Relaxed crystal structures

Mg2Cd5In5 (C2/m), relaxed in r2SCAN:
{"group": "C2/m", "cell": {"a": 13.735, "b": 4.496, "c": 10.143, "beta": 117.97}, "sites": [["Mg", "4i", 0.0821, 0, 0.7465], ["Cd", "2a", 0, 0, 0], ["Cd", "4i", 0.1671, 0, 0.501], ["Cd", "4i", 0.2535, 0, 0.2562], ["In", "2d", 0, 0.5, 0.5], ["In", "4i", 0.3322, 0, -0.0018], ["In", "4i", 0.4153, 0, 0.747]]}

Li2Ag5Cd5 (C2/m), relaxed in r2SCAN:
{"group": "C2/m", "cell": {"a": 12.675, "b": 4.104, "c": 9.409, "beta": 116.99}, "sites": [["Li", "4i", 0.4172, 0, 0.7451], ["Ag", "2a", 0, 0, 0], ["Ag", "4i", 0.0831, 0, 0.7496], ["Ag", "4i", 0.1645, 0, 0.4938], ["Cd", "2d", 0, 0.5, 0.5], ["Cd", "4i", 0.2458, 0, 0.2563], ["Cd", "4i", 0.3422, 0, 0.0037]]}

Y2Pd5Au5 (C2/m), relaxed in r2SCAN:
{"group": "C2/m", "cell": {"a": 12.109, "b": 4.149, "c": 9.28, "beta": 114.98}, "sites": [["Y", "4i", 0.0838, 0, 0.7478], ["Pd", "2a", 0, 0, 0], ["Pd", "4i", 0.1672, 0, 0.4947], ["Pd", "4i", 0.2556, 0, 0.2533], ["Au", "2d", 0, 0.5, 0.5], ["Au", "4i", 0.3366, 0, 0.9956], ["Au", "4i", 0.4068, 0, 0.7443]]}

Mg5Cd2In5 (C2/m), relaxed in r2SCAN:
{"group": "C2/m", "cell": {"a": 13.685, "b": 4.476, "c": 10.097, "beta": 117.55}, "sites": [["Mg", "2a", 0, 0, 0], ["Mg", "4i", 0.1597, 0, 0.4926], ["Mg", "4i", 0.2561, 0, 0.2477], ["Cd", "4i", 0.0832, 0, 0.75], ["In", "2d", 0, 0.5, 0.5], ["In", "4i", 0.3396, 0, 0.0064], ["In", "4i", 0.3997, 0, 0.7412]]}

Li2Cu5Zn5 (C2/m), relaxed in r2SCAN:
{"group": "C2/m", "cell": {"a": 10.712, "b": 3.743, "c": 8.292, "beta": 115.5}, "sites": [["Li", "4i", 0.4166, 0, 0.7471], ["Cu", "2a", 0, 0, 0], ["Cu", "4i", 0.0872, 0, 0.7507], ["Cu", "4i", 0.1635, 0, 0.4973], ["Zn", "2d", 0, 0.5, 0.5], ["Zn", "4i", 0.2491, 0, 0.2582], ["Zn", "4i", 0.3389, 0, 0.0034]]}
